Relaxed surfaces of Mg3Pd20Si6 (Fm-3m)

Miller indices refer to the conventional cell with roughly a = 11.9 Å. A slab's termination, or an adsorbate's site, needn't be the most stable one. Unless it was free, the lattice is the bulk crystal's, which may come from another functional.

A (111) slab (6 Mg, 40 Pd and 12 Si atoms), relaxed in RPBE:
58
Lattice="8.6698 0 0 -4.3349 7.5083 0 0 0 26.7914" pbc="T T F"
Pd -2.119 3.782 7.31
Pd 2.119 3.782 7.31
Pd 0 7.453 7.31
Pd 1.508 0.871 7.471
Pd 7.161 0.871 7.471
Pd 4.335 5.766 7.471
Si 0 2.723 7.864
Si -1.977 6.147 7.864
Si 1.977 6.147 7.864
Mg 4.335 2.503 8.375
Pd 0 5.006 8.777
Mg 0 0 9.823
Pd 2.941 0.01 9.849
Pd 5.729 0.01 9.849
Pd 1.479 2.542 9.849
Pd 7.191 2.542 9.849
Pd 2.873 4.956 9.849
Pd 5.797 4.956 9.849
Pd 4.335 2.503 11.012
Mg 0 5.006 11.567
Si 2.337 1.349 11.782
Si 6.333 1.349 11.782
Si 4.335 4.81 11.782
Pd 0 1.721 12.25
Pd -2.844 6.648 12.25
Pd 2.844 6.648 12.25
Pd 4.335 0.089 12.557
Pd 2.245 3.71 12.557
Pd 6.425 3.71 12.557
Pd 2.245 1.296 14.234
Pd 6.425 1.296 14.234
Pd 4.335 4.917 14.234
Pd 0 3.284 14.541
Pd -1.491 5.866 14.541
Pd 1.491 5.866 14.541
Si 4.335 0.195 15.009
Si 2.337 3.656 15.009
Si 6.333 3.656 15.009
Mg 0 0 15.224
Pd 4.335 2.503 15.779
Pd 2.873 0.049 16.942
Pd 5.797 0.049 16.942
Pd 1.479 2.463 16.942
Pd 7.191 2.463 16.942
Pd 2.941 4.996 16.942
Pd 5.729 4.996 16.942
Mg 0 5.006 16.968
Pd 0 0 18.015
Mg 4.335 2.503 18.417
Si 0 2.282 18.927
Si -2.358 6.367 18.927
Si 2.358 6.367 18.927
Pd -1.508 4.135 19.321
Pd 1.508 4.135 19.321
Pd 0 6.747 19.321
Pd 2.119 1.224 19.481
Pd 6.55 1.224 19.481
Pd 4.335 5.061 19.481

A (111) slab with H added as an adsorbate (1 H, 6 Mg, 40 Pd and 12 Si atoms), relaxed in RPBE with the first 40 atoms held:
59
Lattice="8.6698 0 0 -4.3349 7.5083 0 0 0 26.7914" pbc="T T F"
Pd -2.119 3.782 6.06
Pd 2.119 3.782 6.06
Pd 0 7.453 6.06
Pd 1.508 0.871 6.221
Pd 7.161 0.871 6.221
Pd 4.335 5.766 6.221
Si 0 2.723 6.614
Si -1.977 6.147 6.614
Si 1.977 6.147 6.614
Mg 4.335 2.503 7.125
Pd 0 5.006 7.527
Mg 0 0 8.573
Pd 2.941 0.01 8.599
Pd 5.729 0.01 8.599
Pd 1.479 2.542 8.599
Pd 7.191 2.542 8.599
Pd 2.873 4.956 8.599
Pd 5.797 4.956 8.599
Pd 4.335 2.503 9.762
Mg 0 5.006 10.317
Si 2.337 1.349 10.532
Si 6.333 1.349 10.532
Si 4.335 4.81 10.532
Pd 0 1.721 11
Pd -2.844 6.648 11
Pd 2.844 6.648 11
Pd 4.335 0.089 11.307
Pd 2.245 3.71 11.307
Pd 6.425 3.71 11.307
Pd 2.245 1.296 12.984
Pd 6.425 1.296 12.984
Pd 4.335 4.917 12.984
Pd 0 3.284 13.291
Pd -1.491 5.866 13.291
Pd 1.491 5.866 13.291
Si 4.335 0.195 13.759
Si 2.337 3.656 13.759
Si 6.333 3.656 13.759
Mg 0 0 13.974
Pd 4.335 2.503 14.529
Pd 2.879 0.046 15.704
Pd 5.791 0.046 15.704
Pd 1.479 2.47 15.704
Pd 7.191 2.47 15.704
Mg 0 5.006 15.71
Pd 2.935 4.993 15.704
Pd 5.734 4.993 15.704
Pd 0 0 16.746
Mg 4.335 2.503 17.168
Si 0 2.278 17.658
Si -2.362 6.369 17.658
Si 2.362 6.369 17.658
Pd 2.126 1.227 18.222
Pd 6.544 1.227 18.222
Pd -1.452 4.167 18.177
Pd 1.452 4.167 18.177
Pd 4.335 5.054 18.221
Pd 0 6.682 18.177
H 0 5.005 18.986

A (111) slab with H added as an adsorbate (1 H, 6 Mg, 40 Pd and 12 Si atoms), relaxed in RPBE with the first 40 atoms held:
59
Lattice="8.6698 0 0 -4.3349 7.5083 0 0 0 26.7914" pbc="T T F"
Pd -2.119 3.782 6.06
Pd 2.119 3.782 6.06
Pd 0 7.453 6.06
Pd 1.508 0.871 6.221
Pd 7.161 0.871 6.221
Pd 4.335 5.766 6.221
Si 0 2.723 6.614
Si -1.977 6.147 6.614
Si 1.977 6.147 6.614
Mg 4.335 2.503 7.125
Pd 0 5.006 7.527
Mg 0 0 8.573
Pd 2.941 0.01 8.599
Pd 5.729 0.01 8.599
Pd 1.479 2.542 8.599
Pd 7.191 2.542 8.599
Pd 2.873 4.956 8.599
Pd 5.797 4.956 8.599
Pd 4.335 2.503 9.762
Mg 0 5.006 10.317
Si 2.337 1.349 10.532
Si 6.333 1.349 10.532
Si 4.335 4.81 10.532
Pd 0 1.721 11
Pd -2.844 6.648 11
Pd 2.844 6.648 11
Pd 4.335 0.089 11.307
Pd 2.245 3.71 11.307
Pd 6.425 3.71 11.307
Pd 2.245 1.296 12.984
Pd 6.425 1.296 12.984
Pd 4.335 4.917 12.984
Pd 0 3.284 13.291
Pd -1.491 5.866 13.291
Pd 1.491 5.866 13.291
Si 4.335 0.195 13.759
Si 2.337 3.656 13.759
Si 6.333 3.656 13.759
Mg 0 0 13.974
Pd 4.335 2.503 14.529
Pd 7.228 2.426 15.644
Pd 2.846 0.037 15.695
Pd 5.776 0.047 15.698
Pd 1.464 2.448 15.697
Mg -0.023 4.994 15.735
Pd 2.931 4.98 15.705
Pd 5.706 5.024 15.671
Pd 4.28 7.496 16.783
Mg 4.226 2.461 17.185
Si -0.037 2.286 17.661
Si -2.388 6.333 17.662
Si 2.323 6.359 17.673
Pd 1.453 4.129 18.078
Pd -0.045 6.691 18.075
Pd 6.479 1.269 18.234
Pd -1.559 4.109 18.224
Pd 2.041 1.181 18.27
Pd 4.293 5.036 18.261
H 5.808 2.917 18.721

A (111) slab with H added as an adsorbate (1 H, 6 Mg, 40 Pd and 12 Si atoms), relaxed in RPBE with the first 40 atoms held:
59
Lattice="8.6698 0 0 -4.3349 7.5083 0 0 0 26.7914" pbc="T T F"
Pd -2.119 3.782 6.06
Pd 2.119 3.782 6.06
Pd 0 7.453 6.06
Pd 1.508 0.871 6.221
Pd 7.161 0.871 6.221
Pd 4.335 5.766 6.221
Si 0 2.723 6.614
Si -1.977 6.147 6.614
Si 1.977 6.147 6.614
Mg 4.335 2.503 7.125
Pd 0 5.006 7.527
Mg 0 0 8.573
Pd 2.941 0.01 8.599
Pd 5.729 0.01 8.599
Pd 1.479 2.542 8.599
Pd 7.191 2.542 8.599
Pd 2.873 4.956 8.599
Pd 5.797 4.956 8.599
Pd 4.335 2.503 9.762
Mg 0 5.006 10.317
Si 2.337 1.349 10.532
Si 6.333 1.349 10.532
Si 4.335 4.81 10.532
Pd 0 1.721 11
Pd -2.844 6.648 11
Pd 2.844 6.648 11
Pd 4.335 0.089 11.307
Pd 2.245 3.71 11.307
Pd 6.425 3.71 11.307
Pd 2.245 1.296 12.984
Pd 6.425 1.296 12.984
Pd 4.335 4.917 12.984
Pd 0 3.284 13.291
Pd -1.491 5.866 13.291
Pd 1.491 5.866 13.291
Si 4.335 0.195 13.759
Si 2.337 3.656 13.759
Si 6.333 3.656 13.759
Mg 0 0 13.974
Pd 4.335 2.503 14.529
Pd 7.219 2.419 15.649
Pd 5.705 5.042 15.649
Pd 2.842 0.038 15.698
Pd 5.773 0.041 15.706
Pd 1.454 2.442 15.698
Mg -0.024 4.992 15.731
Pd 2.922 4.979 15.706
Pd 4.268 7.47 16.804
Mg 4.153 2.398 17.162
Si -0.048 2.272 17.661
Si -2.392 6.331 17.661
Si 2.33 6.35 17.701
Pd 1.44 4.124 18.074
Pd -0.043 6.694 18.074
Pd 6.447 1.279 18.232
Pd -1.527 4.124 18.225
Pd 4.331 4.944 18.232
Pd 2.012 1.162 18.3
H 5.607 3.237 18.6
